Relaxed structures from a DFT study of an adlayer of CH3 on Si-terminated tetragonal WSi2(112)

They can include metastable forms and reference structures, such as a clean host or a free molecule. Learned potentials proposed many of the starting structures, and made any amorphous part.

A slab (CH3Si60W24), relaxed in rev-vdW-DF2 with the first 48 atoms held:
88
Lattice="12.8777 0 0 -3.2607 9.6582 0 0 0 25" pbc="T T F"
Si 3.079 3.092 6
Si 9.518 3.092 6
Si -0.154 6.311 6
Si 6.285 6.311 6
Si 3.051 9.531 6
Si 9.49 9.531 6
Si 5.51 2.3 6.67
Si 11.949 2.3 6.67
Si 2.276 5.519 6.67
Si 8.715 5.519 6.67
Si -0.957 8.739 6.67
Si 5.482 8.739 6.67
W 1.479 1.485 7.322
W 7.918 1.485 7.322
W 4.685 4.705 7.322
W 11.124 4.705 7.322
W 1.451 7.924 7.322
W 7.89 7.924 7.322
Si 3.887 0.671 7.973
Si 10.326 0.671 7.973
Si 0.654 3.89 7.973
Si 7.093 3.89 7.973
Si 3.86 7.109 7.973
Si 10.299 7.109 7.973
Si 3.085 3.098 8.643
Si 9.524 3.098 8.643
Si -0.148 6.317 8.643
Si 6.29 6.317 8.643
Si 3.057 9.537 8.643
Si 9.496 9.537 8.643
W 5.493 2.283 9.294
W 11.932 2.283 9.294
W 2.26 5.503 9.294
W 8.699 5.503 9.294
W -0.973 8.722 9.294
W 5.465 8.722 9.294
Si 1.462 1.468 9.946
Si 7.901 1.468 9.946
Si 4.668 4.688 9.946
Si 11.107 4.688 9.946
Si 1.435 7.907 9.946
Si 7.874 7.907 9.946
Si 3.893 0.676 10.616
Si 10.332 0.676 10.616
Si 0.66 3.896 10.616
Si 7.099 3.896 10.616
Si 3.866 7.115 10.616
Si 10.304 7.115 10.616
W 3.085 3.087 11.261
W 9.517 3.09 11.273
W -0.16 6.315 11.266
W 6.285 6.31 11.27
W 3.048 9.529 11.271
W 9.49 9.53 11.273
Si 5.501 2.3 11.879
Si 11.947 2.299 11.879
Si 2.278 5.518 11.874
Si 8.711 5.518 11.877
Si -0.965 8.74 11.877
Si 5.473 8.738 11.877
Si 1.456 1.467 12.791
Si 7.901 1.453 12.761
Si 4.668 4.675 12.767
Si 11.116 4.667 12.775
Si 1.433 7.893 12.755
Si 7.877 7.892 12.759
W 3.912 0.7 13.178
W 10.351 0.7 13.173
W 0.683 3.915 13.159
W 7.126 3.921 13.178
W 3.888 7.141 13.184
W 10.328 7.142 13.185
Si 9.536 3.036 13.886
Si 3.082 3.055 13.879
Si -0.15 6.26 13.882
Si 6.292 6.267 13.884
Si 3.055 9.486 13.887
Si 9.479 9.509 13.877
Si 5.709 2.211 14.38
Si 8.923 5.421 14.375
Si 2.404 5.461 14.365
Si -0.782 8.666 14.375
Si 5.696 8.654 14.369
Si -0.739 2.224 14.514
C 12.089 2.28 16.409
H 11.729 3.268 16.733
H 11.431 1.5 16.817
H 0.231 2.141 16.801

A slab (C4H12Si60W24), relaxed in rev-vdW-DF2 with the first 48 atoms held:
100
Lattice="12.8777 0 0 -3.2607 9.6582 0 0 0 25" pbc="T T F"
Si 3.079 3.092 6
Si 9.518 3.092 6
Si -0.154 6.311 6
Si 6.285 6.311 6
Si 3.051 9.531 6
Si 9.49 9.531 6
Si 5.51 2.3 6.67
Si 11.949 2.3 6.67
Si 2.276 5.519 6.67
Si 8.715 5.519 6.67
Si -0.957 8.739 6.67
Si 5.482 8.739 6.67
W 1.479 1.485 7.322
W 7.918 1.485 7.322
W 4.685 4.705 7.322
W 11.124 4.705 7.322
W 1.451 7.924 7.322
W 7.89 7.924 7.322
Si 3.887 0.671 7.973
Si 10.326 0.671 7.973
Si 0.654 3.89 7.973
Si 7.093 3.89 7.973
Si 3.86 7.109 7.973
Si 10.299 7.109 7.973
Si 3.085 3.098 8.643
Si 9.524 3.098 8.643
Si -0.148 6.317 8.643
Si 6.29 6.317 8.643
Si 3.057 9.537 8.643
Si 9.496 9.537 8.643
W 5.493 2.283 9.294
W 11.932 2.283 9.294
W 2.26 5.503 9.294
W 8.699 5.503 9.294
W -0.973 8.722 9.294
W 5.465 8.722 9.294
Si 1.462 1.468 9.946
Si 7.901 1.468 9.946
Si 4.668 4.688 9.946
Si 11.107 4.688 9.946
Si 1.435 7.907 9.946
Si 7.874 7.907 9.946
Si 3.893 0.676 10.616
Si 10.332 0.676 10.616
Si 0.66 3.896 10.616
Si 7.099 3.896 10.616
Si 3.866 7.115 10.616
Si 10.304 7.115 10.616
W 3.087 3.095 11.26
W 9.514 3.101 11.268
W -0.159 6.322 11.267
W 6.294 6.308 11.267
W 3.054 9.537 11.262
W 9.501 9.528 11.265
Si 5.508 2.299 11.87
Si 11.951 2.299 11.88
Si 2.275 5.519 11.878
Si 8.707 5.518 11.87
Si -0.962 8.738 11.879
Si 5.481 8.738 11.881
Si 1.456 1.46 12.802
Si 7.906 1.455 12.77
Si 4.654 4.689 12.777
Si 11.113 4.67 12.768
Si 1.428 7.899 12.798
Si 7.861 7.906 12.783
W 10.35 0.687 13.133
W 0.673 3.91 13.135
W 3.874 7.127 13.134
W 3.91 0.691 13.172
W 7.12 3.917 13.199
W 10.322 7.134 13.186
Si 9.534 3.023 13.881
Si 3.03 3.085 13.87
Si -0.159 6.268 13.875
Si 6.235 6.303 13.876
Si 3.061 9.468 13.875
Si 9.461 9.511 13.873
Si 5.557 2.28 14.339
Si 8.844 5.488 14.344
Si 12.062 2.294 14.505
Si 2.34 5.553 14.503
Si -0.854 8.721 14.511
Si 5.583 8.741 14.504
C 12.035 2.307 16.407
C 2.343 5.547 16.405
C -0.868 8.743 16.412
C 5.564 8.756 16.405
H 2.08 0.081 16.762
H 8.532 0.099 16.757
H 11.344 1.552 16.811
H 0.173 2.109 16.785
H 11.728 3.304 16.759
H 1.621 4.824 16.812
H 3.352 5.292 16.764
H 2.094 6.555 16.773
H -1.55 7.983 16.819
H 4.865 8.01 16.811
H 6.578 8.543 16.778
H 0.152 8.558 16.785

A slab (C4H12Si60W24), relaxed in rev-vdW-DF2 with the first 48 atoms held:
100
Lattice="12.8777 0 0 -3.2607 9.6582 0 0 0 25" pbc="T T F"
Si 3.079 3.092 6
Si 9.518 3.092 6
Si -0.154 6.311 6
Si 6.285 6.311 6
Si 3.051 9.531 6
Si 9.49 9.531 6
Si 5.51 2.3 6.67
Si 11.949 2.3 6.67
Si 2.276 5.519 6.67
Si 8.715 5.519 6.67
Si -0.957 8.739 6.67
Si 5.482 8.739 6.67
W 1.479 1.485 7.322
W 7.918 1.485 7.322
W 4.685 4.705 7.322
W 11.124 4.705 7.322
W 1.451 7.924 7.322
W 7.89 7.924 7.322
Si 3.887 0.671 7.973
Si 10.326 0.671 7.973
Si 0.654 3.89 7.973
Si 7.093 3.89 7.973
Si 3.86 7.109 7.973
Si 10.299 7.109 7.973
Si 3.085 3.098 8.643
Si 9.524 3.098 8.643
Si -0.148 6.317 8.643
Si 6.29 6.317 8.643
Si 3.057 9.537 8.643
Si 9.496 9.537 8.643
W 5.493 2.283 9.294
W 11.932 2.283 9.294
W 2.26 5.503 9.294
W 8.699 5.503 9.294
W -0.973 8.722 9.294
W 5.465 8.722 9.294
Si 1.462 1.468 9.946
Si 7.901 1.468 9.946
Si 4.668 4.688 9.946
Si 11.107 4.688 9.946
Si 1.435 7.907 9.946
Si 7.874 7.907 9.946
Si 3.893 0.676 10.616
Si 10.332 0.676 10.616
Si 0.66 3.896 10.616
Si 7.099 3.896 10.616
Si 3.866 7.115 10.616
Si 10.304 7.115 10.616
W 3.085 3.098 11.261
W 9.524 3.098 11.262
W -0.157 6.316 11.262
W 6.282 6.316 11.262
W 3.059 9.531 11.266
W 9.498 9.531 11.266
Si 5.511 2.3 11.88
Si 11.95 2.3 11.88
Si 2.276 5.519 11.869
Si 8.715 5.519 11.869
Si -0.964 8.738 11.88
Si 5.474 8.738 11.88
Si 1.456 1.459 12.805
Si 7.894 1.459 12.805
Si 4.674 4.674 12.774
Si 11.113 4.674 12.774
Si 1.419 7.906 12.776
Si 7.858 7.906 12.776
W 3.905 0.684 13.136
W 10.344 0.684 13.136
W 0.683 3.915 13.164
W 7.122 3.915 13.164
W 3.879 7.137 13.18
W 10.318 7.137 13.18
Si 3.082 3.03 13.874
Si 9.521 3.029 13.874
Si -0.18 6.297 13.869
Si 6.259 6.297 13.869
Si 3.023 9.503 13.878
Si 9.462 9.503 13.878
Si 2.347 5.51 14.338
Si 8.786 5.51 14.338
Si 5.606 2.28 14.501
Si 12.046 2.279 14.501
Si -0.842 8.742 14.513
Si 5.597 8.742 14.513
C 5.587 2.318 16.401
C 12.031 2.314 16.401
C -0.859 8.744 16.414
C 5.579 8.744 16.414
H 5.303 3.325 16.744
H 11.743 3.32 16.746
H 2.136 0.092 16.773
H 8.574 0.093 16.773
H 4.881 1.582 16.813
H 11.33 1.574 16.814
H 0.167 2.104 16.776
H 6.599 2.102 16.779
H -1.575 8.013 16.816
H 4.863 8.013 16.816
H 0.151 8.505 16.783
H 6.589 8.506 16.784

A slab (C4H12Si60W24), relaxed in rev-vdW-DF2 with the first 48 atoms held:
100
Lattice="12.8777 0 0 -3.2607 9.6582 0 0 0 25" pbc="T T F"
Si 3.079 3.092 6
Si 9.518 3.092 6
Si -0.154 6.311 6
Si 6.285 6.311 6
Si 3.051 9.531 6
Si 9.49 9.531 6
Si 5.51 2.3 6.67
Si 11.949 2.3 6.67
Si 2.276 5.519 6.67
Si 8.715 5.519 6.67
Si -0.957 8.739 6.67
Si 5.482 8.739 6.67
W 1.479 1.485 7.322
W 7.918 1.485 7.322
W 4.685 4.705 7.322
W 11.124 4.705 7.322
W 1.451 7.924 7.322
W 7.89 7.924 7.322
Si 3.887 0.671 7.973
Si 10.326 0.671 7.973
Si 0.654 3.89 7.973
Si 7.093 3.89 7.973
Si 3.86 7.109 7.973
Si 10.299 7.109 7.973
Si 3.085 3.098 8.643
Si 9.524 3.098 8.643
Si -0.148 6.317 8.643
Si 6.29 6.317 8.643
Si 3.057 9.537 8.643
Si 9.496 9.537 8.643
W 5.493 2.283 9.294
W 11.932 2.283 9.294
W 2.26 5.503 9.294
W 8.699 5.503 9.294
W -0.973 8.722 9.294
W 5.465 8.722 9.294
Si 1.462 1.468 9.946
Si 7.901 1.468 9.946
Si 4.668 4.688 9.946
Si 11.107 4.688 9.946
Si 1.435 7.907 9.946
Si 7.874 7.907 9.946
Si 3.893 0.676 10.616
Si 10.332 0.676 10.616
Si 0.66 3.896 10.616
Si 7.099 3.896 10.616
Si 3.866 7.115 10.616
Si 10.304 7.115 10.616
W 3.078 3.092 11.27
W 9.524 3.097 11.26
W -0.149 6.309 11.261
W 6.293 6.321 11.264
W 3.05 9.539 11.264
W 9.495 9.535 11.256
Si 5.509 2.296 11.88
Si 11.947 2.297 11.874
Si 2.272 5.519 11.882
Si 8.712 5.522 11.882
Si -0.958 8.741 11.872
Si 5.484 8.74 11.88
Si 1.459 1.462 12.763
Si 7.888 1.46 12.802
Si 4.662 4.681 12.788
Si 11.091 4.69 12.777
Si 1.439 7.89 12.779
Si 7.863 7.902 12.813
W 7.105 3.909 13.137
W 3.881 7.126 13.137
W 3.918 0.697 13.178
W 10.345 0.698 13.164
W 0.679 3.914 13.176
W 10.323 7.132 13.158
Si 3.069 3.074 13.873
Si 9.462 3.084 13.874
Si -0.157 6.266 13.873
Si 6.248 6.278 13.881
Si 3.034 9.498 13.873
Si 9.474 9.503 13.867
Si 11.964 2.341 14.349
Si -0.856 8.715 14.348
Si 5.567 2.363 14.517
Si 2.41 5.516 14.517
Si 8.741 5.559 14.499
Si 5.495 8.791 14.503
C 5.557 2.338 16.418
C 2.349 5.539 16.416
C 8.767 5.569 16.4
C 5.51 8.8 16.404
H 8.554 0.159 16.767
H 4.83 1.614 16.813
H 6.564 2.079 16.782
H 5.31 3.344 16.792
H 1.668 4.774 16.814
H 8.045 4.852 16.817
H 9.779 5.314 16.752
H 3.363 5.367 16.812
H 2.017 6.534 16.754
H 8.526 6.581 16.763
H 4.768 8.101 16.817
H 6.512 8.52 16.763

A slab (C4H12Si60W24), relaxed in rev-vdW-DF2 with the first 48 atoms held:
100
Lattice="12.8777 0 0 -3.2607 9.6582 0 0 0 25" pbc="T T F"
Si 3.079 3.092 6
Si 9.518 3.092 6
Si -0.154 6.311 6
Si 6.285 6.311 6
Si 3.051 9.531 6
Si 9.49 9.531 6
Si 5.51 2.3 6.67
Si 11.949 2.3 6.67
Si 2.276 5.519 6.67
Si 8.715 5.519 6.67
Si -0.957 8.739 6.67
Si 5.482 8.739 6.67
W 1.479 1.485 7.322
W 7.918 1.485 7.322
W 4.685 4.705 7.322
W 11.124 4.705 7.322
W 1.451 7.924 7.322
W 7.89 7.924 7.322
Si 3.887 0.671 7.973
Si 10.326 0.671 7.973
Si 0.654 3.89 7.973
Si 7.093 3.89 7.973
Si 3.86 7.109 7.973
Si 10.299 7.109 7.973
Si 3.085 3.098 8.643
Si 9.524 3.098 8.643
Si -0.148 6.317 8.643
Si 6.29 6.317 8.643
Si 3.057 9.537 8.643
Si 9.496 9.537 8.643
W 5.493 2.283 9.294
W 11.932 2.283 9.294
W 2.26 5.503 9.294
W 8.699 5.503 9.294
W -0.973 8.722 9.294
W 5.465 8.722 9.294
Si 1.462 1.468 9.946
Si 7.901 1.468 9.946
Si 4.668 4.688 9.946
Si 11.107 4.688 9.946
Si 1.435 7.907 9.946
Si 7.874 7.907 9.946
Si 3.893 0.676 10.616
Si 10.332 0.676 10.616
Si 0.66 3.896 10.616
Si 7.099 3.896 10.616
Si 3.866 7.115 10.616
Si 10.304 7.115 10.616
W 3.087 3.102 11.264
W 9.523 3.089 11.261
W -0.156 6.32 11.264
W 6.289 6.316 11.256
W 3.058 9.536 11.26
W 9.49 9.531 11.27
Si 5.507 2.302 11.882
Si 11.944 2.299 11.882
Si 2.279 5.52 11.88
Si 8.714 5.521 11.872
Si -0.958 8.735 11.88
Si 5.481 8.736 11.874
Si 1.456 1.462 12.787
Si 7.885 1.47 12.778
Si 4.658 4.682 12.812
Si 11.111 4.671 12.78
Si 1.422 7.899 12.802
Si 7.87 7.9 12.764
W 3.9 0.69 13.137
W 0.676 3.907 13.137
W 10.351 0.695 13.176
W 7.117 3.913 13.158
W 3.879 7.136 13.164
W 10.33 7.136 13.178
Si 9.515 3.047 13.873
Si 3.043 3.058 13.881
Si -0.171 6.278 13.873
Si 6.268 6.284 13.868
Si 2.996 9.523 13.873
Si 9.481 9.513 13.873
Si 8.814 5.497 14.348
Si 5.495 8.784 14.349
Si 5.534 2.34 14.5
Si 12.084 2.295 14.517
Si 2.294 5.568 14.503
Si -0.897 8.8 14.516
C 5.566 2.347 16.4
C 12.023 2.313 16.416
C 2.31 5.576 16.404
C -0.906 8.771 16.417
H 6.578 2.086 16.748
H 2.11 0.118 16.794
H 4.843 1.631 16.818
H 11.337 1.55 16.811
H 0.158 2.133 16.812
H 11.695 3.308 16.757
H 5.332 3.359 16.766
H 1.568 4.878 16.818
H 3.313 5.296 16.763
H 2.094 6.594 16.766
H -1.634 8.047 16.811
H 0.101 8.508 16.779

A slab (C6H18Si60W24), relaxed in rev-vdW-DF2 with the first 48 atoms held:
108
Lattice="12.8777 0 0 -3.2607 9.6582 0 0 0 25" pbc="T T F"
Si 3.079 3.092 6
Si 9.518 3.092 6
Si -0.154 6.311 6
Si 6.285 6.311 6
Si 3.051 9.531 6
Si 9.49 9.531 6
Si 5.51 2.3 6.67
Si 11.949 2.3 6.67
Si 2.276 5.519 6.67
Si 8.715 5.519 6.67
Si -0.957 8.739 6.67
Si 5.482 8.739 6.67
W 1.479 1.485 7.322
W 7.918 1.485 7.322
W 4.685 4.705 7.322
W 11.124 4.705 7.322
W 1.451 7.924 7.322
W 7.89 7.924 7.322
Si 3.887 0.671 7.973
Si 10.326 0.671 7.973
Si 0.654 3.89 7.973
Si 7.093 3.89 7.973
Si 3.86 7.109 7.973
Si 10.299 7.109 7.973
Si 3.085 3.098 8.643
Si 9.524 3.098 8.643
Si -0.148 6.317 8.643
Si 6.29 6.317 8.643
Si 3.057 9.537 8.643
Si 9.496 9.537 8.643
W 5.493 2.283 9.294
W 11.932 2.283 9.294
W 2.26 5.503 9.294
W 8.699 5.503 9.294
W -0.973 8.722 9.294
W 5.465 8.722 9.294
Si 1.462 1.468 9.946
Si 7.901 1.468 9.946
Si 4.668 4.688 9.946
Si 11.107 4.688 9.946
Si 1.435 7.907 9.946
Si 7.874 7.907 9.946
Si 3.893 0.676 10.616
Si 10.332 0.676 10.616
Si 0.66 3.896 10.616
Si 7.099 3.896 10.616
Si 3.866 7.115 10.616
Si 10.304 7.115 10.616
W 3.086 3.1 11.259
W 9.525 3.1 11.259
W -0.147 6.319 11.259
W 6.291 6.319 11.259
W 3.058 9.539 11.259
W 9.497 9.539 11.259
Si 5.509 2.301 11.888
Si 11.948 2.301 11.888
Si 2.276 5.521 11.888
Si 8.715 5.521 11.888
Si -0.957 8.74 11.888
Si 5.481 8.74 11.888
Si 1.454 1.462 12.793
Si 7.893 1.462 12.794
Si 4.66 4.681 12.794
Si 11.099 4.682 12.794
Si 1.427 7.901 12.794
Si 7.865 7.901 12.793
W 3.906 0.691 13.139
W 10.345 0.691 13.139
W 0.673 3.91 13.139
W 7.112 3.91 13.139
W 3.879 7.13 13.139
W 10.318 7.129 13.139
Si 3.045 3.06 13.871
Si 9.484 3.06 13.871
Si -0.188 6.279 13.871
Si 6.25 6.279 13.871
Si 3.017 9.499 13.871
Si 9.456 9.498 13.871
Si 11.99 2.349 14.509
Si 5.549 2.351 14.509
Si 2.319 5.568 14.509
Si 8.755 5.571 14.508
Si -0.918 8.791 14.509
Si 5.524 8.788 14.508
C 5.538 2.346 16.412
C 11.98 2.343 16.412
C 2.31 5.56 16.412
C 8.745 5.564 16.412
C -0.926 8.784 16.412
C 5.514 8.781 16.412
H 2.102 0.139 16.778
H 8.516 0.131 16.777
H 4.811 1.627 16.817
H 11.258 1.618 16.816
H 0.111 2.095 16.781
H 6.545 2.091 16.781
H 5.291 3.357 16.777
H 11.724 3.351 16.777
H 1.593 4.831 16.816
H 8.011 4.85 16.815
H 3.32 5.319 16.78
H 9.749 5.298 16.78
H 2.048 6.566 16.778
H 8.506 6.575 16.778
H -1.663 8.075 16.817
H 4.794 8.055 16.816
H 0.077 8.514 16.779
H 6.523 8.536 16.781

A slab (C8H24Si60W24), relaxed in rev-vdW-DF2 with the first 48 atoms held:
116
Lattice="12.8777 0 0 -3.2607 9.6582 0 0 0 25" pbc="T T F"
Si 3.079 3.092 6
Si 9.518 3.092 6
Si -0.154 6.311 6
Si 6.285 6.311 6
Si 3.051 9.531 6
Si 9.49 9.531 6
Si 5.51 2.3 6.67
Si 11.949 2.3 6.67
Si 2.276 5.519 6.67
Si 8.715 5.519 6.67
Si -0.957 8.739 6.67
Si 5.482 8.739 6.67
W 1.479 1.485 7.322
W 7.918 1.485 7.322
W 4.685 4.705 7.322
W 11.124 4.705 7.322
W 1.451 7.924 7.322
W 7.89 7.924 7.322
Si 3.887 0.671 7.973
Si 10.326 0.671 7.973
Si 0.654 3.89 7.973
Si 7.093 3.89 7.973
Si 3.86 7.109 7.973
Si 10.299 7.109 7.973
Si 3.085 3.098 8.643
Si 9.524 3.098 8.643
Si -0.148 6.317 8.643
Si 6.29 6.317 8.643
Si 3.057 9.537 8.643
Si 9.496 9.537 8.643
W 5.493 2.283 9.294
W 11.932 2.283 9.294
W 2.26 5.503 9.294
W 8.699 5.503 9.294
W -0.973 8.722 9.294
W 5.465 8.722 9.294
Si 1.462 1.468 9.946
Si 7.901 1.468 9.946
Si 4.668 4.688 9.946
Si 11.107 4.688 9.946
Si 1.435 7.907 9.946
Si 7.874 7.907 9.946
Si 3.893 0.676 10.616
Si 10.332 0.676 10.616
Si 0.66 3.896 10.616
Si 7.099 3.896 10.616
Si 3.866 7.115 10.616
Si 10.304 7.115 10.616
W 9.517 3.091 11.233
W 6.285 6.318 11.248
W 3.054 9.533 11.238
W 3.084 3.101 11.255
W -0.137 6.334 11.262
W 9.499 9.536 11.253
Si 5.54 2.251 11.923
Si 11.92 2.317 11.889
Si 2.265 5.522 11.901
Si 8.73 5.493 11.888
Si -0.958 8.736 11.903
Si 5.431 8.771 11.928
Si 1.451 7.93 12.605
Si 7.964 1.529 12.682
Si 4.657 4.687 12.731
Si 1.449 1.456 12.766
Si 7.851 7.881 12.769
Si 10.986 4.569 13.004
W 10.364 0.693 13.142
W 0.666 3.898 13.133
W 7.111 3.925 13.144
W 10.306 7.124 13.132
W 3.929 0.695 13.161
W 3.873 7.151 13.162
Si 3.013 3.067 13.844
Si -0.229 6.246 13.83
Si 6.246 6.249 13.849
Si 9.443 9.479 13.851
Si 9.313 2.882 14.335
Si 2.576 9.061 14.421
Si 11.984 2.334 14.496
Si 5.393 2.53 14.518
Si 2.398 5.477 14.536
Si 8.768 5.54 14.495
Si 5.746 8.605 14.524
Si -1.056 8.934 14.535
H 8.172 1.646 16.1
C 8.892 2.476 16.168
C 2.563 9.043 16.33
C -0.596 2.28 16.382
C 5.236 2.731 16.412
C 2.274 5.367 16.438
C 8.763 5.812 16.386
C 5.921 8.463 16.422
C -1.156 8.828 16.438
H 0.492 2.187 16.534
H 5.111 3.809 16.613
H 8.762 6.899 16.558
H 6.997 8.382 16.648
H 6.545 0.134 16.692
H 8.406 3.304 16.697
H 1.832 4.408 16.744
H 2.877 8.069 16.727
H 1.578 9.32 16.729
H 9.751 2.13 16.756
H 4.369 2.187 16.817
H 9.684 5.403 16.83
H 1.635 6.178 16.819
H 5.403 7.577 16.819
H -0.341 8.196 16.826
H -2.112 8.389 16.757
H 2.208 0.174 16.88
H 11.78 1.435 16.876
H 6.144 2.402 16.935
H -0.92 3.223 16.852
H 7.89 5.37 16.889
H 3.27 5.471 16.896
H 5.545 9.358 16.936

A slab (C8H24Si60W24), relaxed in rev-vdW-DF2 with the first 48 atoms held:
116
Lattice="12.8777 0 0 -3.2607 9.6582 0 0 0 25" pbc="T T F"
Si 3.079 3.092 6
Si 9.518 3.092 6
Si -0.154 6.311 6
Si 6.285 6.311 6
Si 3.051 9.531 6
Si 9.49 9.531 6
Si 5.51 2.3 6.67
Si 11.949 2.3 6.67
Si 2.276 5.519 6.67
Si 8.715 5.519 6.67
Si -0.957 8.739 6.67
Si 5.482 8.739 6.67
W 1.479 1.485 7.322
W 7.918 1.485 7.322
W 4.685 4.705 7.322
W 11.124 4.705 7.322
W 1.451 7.924 7.322
W 7.89 7.924 7.322
Si 3.887 0.671 7.973
Si 10.326 0.671 7.973
Si 0.654 3.89 7.973
Si 7.093 3.89 7.973
Si 3.86 7.109 7.973
Si 10.299 7.109 7.973
Si 3.085 3.098 8.643
Si 9.524 3.098 8.643
Si -0.148 6.317 8.643
Si 6.29 6.317 8.643
Si 3.057 9.537 8.643
Si 9.496 9.537 8.643
W 5.493 2.283 9.294
W 11.932 2.283 9.294
W 2.26 5.503 9.294
W 8.699 5.503 9.294
W -0.973 8.722 9.294
W 5.465 8.722 9.294
Si 1.462 1.468 9.946
Si 7.901 1.468 9.946
Si 4.668 4.688 9.946
Si 11.107 4.688 9.946
Si 1.435 7.907 9.946
Si 7.874 7.907 9.946
Si 3.893 0.676 10.616
Si 10.332 0.676 10.616
Si 0.66 3.896 10.616
Si 7.099 3.896 10.616
Si 3.866 7.115 10.616
Si 10.304 7.115 10.616
W 9.51 3.09 11.216
W 3.082 3.105 11.257
W -0.143 6.323 11.264
W 6.291 6.319 11.277
W 3.074 9.535 11.302
W 9.486 9.529 11.275
Si 5.52 2.307 11.898
Si 11.908 2.326 11.893
Si 2.275 5.524 11.883
Si 8.718 5.481 11.917
Si -0.951 8.732 11.889
Si 5.467 8.738 12.024
Si 7.949 7.869 12.57
Si 1.441 1.477 12.748
Si 7.987 1.543 12.74
Si 4.654 4.681 12.737
Si 11.076 4.633 12.8
Si 1.395 7.898 12.797
W 3.873 0.708 13.122
W 0.661 3.909 13.13
W 10.343 7.11 13.133
W 10.414 0.708 13.152
W 7.096 3.939 13.169
W 3.84 7.067 13.167
Si 6.166 0.008 13.824
Si 3.024 3.055 13.846
Si -0.198 6.252 13.861
Si 6.231 6.285 13.9
Si 9.511 9.478 13.865
Si 9.312 2.759 14.438
Si 12.078 2.306 14.505
Si 5.379 2.511 14.542
Si 9.063 5.248 14.484
Si 2.302 5.467 14.502
Si -0.923 8.832 14.518
Si 6.951 8.488 14.744
H 4.007 7.532 15.142
C 3.653 8.63 15.233
H 4.533 9.15 15.638
H 2.865 8.568 16.001
H 8.552 1.322 16.328
C 8.87 2.374 16.272
C -0.548 2.231 16.398
C 5.251 2.433 16.448
C 2.288 5.47 16.409
C 9.194 5.529 16.376
C -0.908 8.73 16.422
H 0.532 2.101 16.579
H 8.051 3.004 16.639
H 9.3 6.604 16.567
C 7.238 8.37 16.626
H 10.108 5.033 16.742
H 2.075 0.053 16.842
H 4.287 2.001 16.754
H 1.628 4.678 16.793
H 3.308 5.303 16.793
H 1.93 6.437 16.796
H -1.597 7.964 16.807
H 0.112 8.495 16.766
H 11.781 1.415 16.888
H 6.061 1.816 16.867
H 9.733 2.501 16.942
H -0.845 3.19 16.852
H 5.347 3.445 16.873
H 8.335 5.143 16.941
H 8.289 8.581 16.878
H 6.962 7.391 17.041
H 6.623 9.149 17.105

A slab (C8H24Si60W24), relaxed in rev-vdW-DF2 with the first 48 atoms held:
116
Lattice="12.8777 0 0 -3.2607 9.6582 0 0 0 25" pbc="T T F"
Si 3.079 3.092 6
Si 9.518 3.092 6
Si -0.154 6.311 6
Si 6.285 6.311 6
Si 3.051 9.531 6
Si 9.49 9.531 6
Si 5.51 2.3 6.67
Si 11.949 2.3 6.67
Si 2.276 5.519 6.67
Si 8.715 5.519 6.67
Si -0.957 8.739 6.67
Si 5.482 8.739 6.67
W 1.479 1.485 7.322
W 7.918 1.485 7.322
W 4.685 4.705 7.322
W 11.124 4.705 7.322
W 1.451 7.924 7.322
W 7.89 7.924 7.322
Si 3.887 0.671 7.973
Si 10.326 0.671 7.973
Si 0.654 3.89 7.973
Si 7.093 3.89 7.973
Si 3.86 7.109 7.973
Si 10.299 7.109 7.973
Si 3.085 3.098 8.643
Si 9.524 3.098 8.643
Si -0.148 6.317 8.643
Si 6.29 6.317 8.643
Si 3.057 9.537 8.643
Si 9.496 9.537 8.643
W 5.493 2.283 9.294
W 11.932 2.283 9.294
W 2.26 5.503 9.294
W 8.699 5.503 9.294
W -0.973 8.722 9.294
W 5.465 8.722 9.294
Si 1.462 1.468 9.946
Si 7.901 1.468 9.946
Si 4.668 4.688 9.946
Si 11.107 4.688 9.946
Si 1.435 7.907 9.946
Si 7.874 7.907 9.946
Si 3.893 0.676 10.616
Si 10.332 0.676 10.616
Si 0.66 3.896 10.616
Si 7.099 3.896 10.616
Si 3.866 7.115 10.616
Si 10.304 7.115 10.616
W 3.09 3.1 11.248
W 9.513 3.09 11.229
W -0.136 6.331 11.249
W 6.287 6.322 11.245
W 3.049 9.531 11.224
W 9.499 9.538 11.246
Si 5.526 2.268 11.919
Si 11.914 2.332 11.885
Si 2.272 5.533 11.896
Si 8.738 5.496 11.886
Si -0.943 8.734 11.894
Si 5.447 8.758 11.919
Si 7.941 1.512 12.724
Si 1.443 1.458 12.773
Si 4.664 4.67 12.797
Si 7.851 7.901 12.784
Si 1.49 7.967 12.76
W 10.355 0.705 13.138
W 0.671 3.906 13.124
W 7.127 3.92 13.138
Si 10.978 4.564 13.06
W 3.887 7.136 13.146
W 10.316 7.128 13.126
W 3.905 0.703 13.151
Si 3.041 3.042 13.839
Si -0.198 6.267 13.809
Si 6.226 6.283 13.839
Si 9.444 9.484 13.832
Si 9.353 2.934 14.319
Si 5.666 2.233 14.507
Si 12.033 2.302 14.487
Si 2.402 5.461 14.518
Si 8.684 5.632 14.487
Si -1.022 8.873 14.52
Si 5.416 8.895 14.51
Si 2.836 9.312 14.452
H 8.217 1.768 16.135
C 8.977 2.565 16.168
H 1.459 8.2 16.197
C 2.366 8.818 16.246
C -0.538 2.269 16.371
C 5.377 2.59 16.369
C 2.363 5.306 16.422
C 8.704 5.915 16.375
C 5.746 8.634 16.384
C -1.169 8.838 16.43
H 0.549 2.158 16.514
H 5.241 3.679 16.472
H 8.656 7.004 16.535
H 6.838 8.622 16.526
H 4.479 2.082 16.75
H 9.837 2.184 16.73
H 8.544 3.417 16.706
H 1.923 4.344 16.722
H 5.329 7.681 16.741
H 3.157 8.226 16.724
H -2.228 8.789 16.728
H -0.842 3.224 16.828
H 3.388 5.373 16.821
H 9.652 5.556 16.807
H -0.662 7.952 16.842
H 5.409 0.03 16.88
H 2.55 0.078 16.87
H 11.828 1.44 16.882
H 7.861 5.441 16.897
H 1.772 6.118 16.869
H 6.243 2.302 16.983
H 5.336 9.452 16.993
